Relaxed crystal structures

La3Rh2Pt (P63/mcm), relaxed in r2SCAN:
{"group": "P6_3/mcm", "cell": {"a": 8.06, "c": 5.56}, "sites": [["La", "6g", 0.3367, 0, 0.25], ["Rh", "4c", "1/3", "2/3", 0.25], ["Pt", "2b", 0, 0, 0]]}

La3Rh2Pt (Cmcm), relaxed in r2SCAN:
{"group": "Cmcm", "cell": {"a": 3.995, "b": 11.328, "c": 12.829}, "sites": [["La", "4c", 0, 0.1395, 0.25], ["La", "8f", 0, 0.1365, 0.5776], ["Pt", "4c", 0, 0.4151, 0.25], ["Rh", "8f", 0, 0.4072, 0.584]]}

LaRh (P63/mmc), relaxed in r2SCAN:
{"group": "P6_3/mmc", "cell": {"a": 4.614, "c": 5.573}, "sites": [["La", "2c", "1/3", "2/3", 0.25], ["Rh", "2b", 0, 0, 0.25]]}

La3Rh2Pt (P63/mmc), relaxed in r2SCAN:
{"group": "P6_3/mmc", "cell": {"a": 4.496, "c": 17.432}, "sites": [["La", "2c", "1/3", "2/3", 0.25], ["La", "4f", "1/3", "2/3", 0.5874], ["Pt", "2a", 0, 0, 0], ["Rh", "4e", 0, 0, 0.1669]]}

La3Rh2Pt (R-3c), relaxed in r2SCAN:
{"group": "R-3c", "cell": {"a": 7.803, "c": 17.373}, "sites": [["La", "18e", 0.3238, 0, 0.25], ["Pt", "6b", 0, 0, 0], ["Rh", "12c", 0, 0, 0.1652]]}

La3Rh2Pt (P21/m), relaxed in r2SCAN:
{"group": "P2_1/m", "cell": {"a": 11.493, "b": 4.456, "c": 5.941, "beta": 97.22}, "sites": [["La", "2e", 0.1159, 0.25, 0.1699], ["La", "2e", 0.22, 0.75, 0.6785], ["La", "2e", 0.446, 0.75, 0.2332], ["Pt", "2e", 0.0238, 0.25, 0.6683], ["Rh", "2e", 0.3301, 0.25, 0.4598], ["Rh", "2e", 0.3305, 0.25, 0.9573]]}

La3Rh2Pt (P21/m), no spin, relaxed in r2SCAN:
{"group": "P2_1/m", "cell": {"a": 68.377, "b": 4.445, "c": 5.921, "beta": 91.77}, "sites": [["La", "2e", 0.0077, 0.75, 0.2447], ["La", "2e", 0.0482, 0.25, 0.5575], ["La", "2e", 0.0634, 0.75, 0.0471], ["La", "2e", 0.1041, 0.25, 0.3568], ["La", "2e", 0.1192, 0.75, 0.8425], ["La", "2e", 0.1589, 0.25, 0.1423], ["La", "2e", 0.1765, 0.75, 0.6343], ["La", "2e", 0.214, 0.75, 0.146], ["La", "2e", 0.2323, 0.25, 0.6549], ["La", "2e", 0.2694, 0.25, 0.168], ["La", "2e", 0.2878, 0.75, 0.6742], ["La", "2e", 0.3248, 0.75, 0.1874], ["La", "2e", 0.3431, 0.25, 0.6941], ["La", "2e", 0.3801, 0.25, 0.2073], ["La", "2e", 0.3985, 0.75, 0.7138], ["La", "2e", 0.4355, 0.75, 0.227], ["La", "2e", 0.4539, 0.25, 0.7336], ["La", "2e", 0.4908, 0.25, 0.2467], ["Pt", "2e", 0.0333, 0.25, 0.067], ["Pt", "2e", 0.0226, 0.75, 0.7356], ["Pt", "2e", 0.0888, 0.25, 0.8669], ["Pt", "2e", 0.0786, 0.75, 0.5362], ["Pt", "2e", 0.1443, 0.25, 0.655], ["Pt", "2e", 0.1349, 0.75, 0.3288], ["Rh", "2e", 0.1947, 0.25, 0.3917], ["Rh", "2e", 0.1948, 0.25, 0.8906], ["Rh", "2e", 0.2507, 0.75, 0.4105], ["Rh", "2e", 0.2507, 0.75, 0.9104], ["Rh", "2e", 0.3062, 0.25, 0.4309], ["Rh", "2e", 0.3062, 0.25, 0.9309], ["Rh", "2e", 0.3616, 0.75, 0.4507], ["Rh", "2e", 0.3616, 0.75, 0.9506], ["Rh", "2e", 0.417, 0.25, 0.4705], ["Rh", "2e", 0.417, 0.25, 0.9704], ["Rh", "2e", 0.4723, 0.75, 0.4902], ["Rh", "2e", 0.4723, 0.75, 0.9901]]}

La3Rh2Pt (P63/mcm), relaxed in r2SCAN:
{"group": "P6_3/mcm", "cell": {"a": 7.798, "c": 5.796}, "sites": [["La", "6g", 0.3419, 0, 0.25], ["Rh", "4d", "1/3", "2/3", 0], ["Pt", "2b", 0, 0, 0]]}

La3Rh2Pt (Pnma), relaxed in r2SCAN:
{"group": "Pnma", "cell": {"a": 7.64, "b": 12.887, "c": 5.908}, "sites": [["La", "4c", 0.1775, 0.25, 0.1476], ["La", "8d", 0.1799, 0.5782, 0.1446], ["Pt", "4c", 0.0456, 0.25, 0.6526], ["Rh", "8d", 0.0564, 0.5831, 0.6638]]}

La3Rh2Pt (C2/c), relaxed in r2SCAN:
{"group": "C2/c", "cell": {"a": 9.407, "b": 11.312, "c": 5.882, "beta": 111.99}, "sites": [["La", "4e", 0, 0.1146, 0.25], ["La", "8f", 0.6631, 0.1113, 0.5865], ["Pt", "4e", 0, 0.836, 0.25], ["Rh", "8f", 0.3276, 0.1571, 0.4123]]}

La3Rh2Pt (P6322), relaxed in r2SCAN:
{"group": "P6_322", "cell": {"a": 7.806, "c": 5.787}, "sites": [["La", "6g", 0.3287, 0, 0], ["Rh", "2b", 0, 0, 0.25], ["Rh", "2d", "1/3", "2/3", 0.75], ["Pt", "2c", "1/3", "2/3", 0.25]]}

La3Rh2Pt (R-3), relaxed in r2SCAN:
{"group": "R-3", "cell": {"a": 7.787, "c": 17.433}, "sites": [["La", "18f", 0.0018, 0.3276, 0.0851], ["Rh", "3a", 0, 0, 0], ["Rh", "3b", 0, 0, 0.5], ["Rh", "6c", 0, 0, 0.1689], ["Pt", "6c", 0, 0, 0.3338]]}
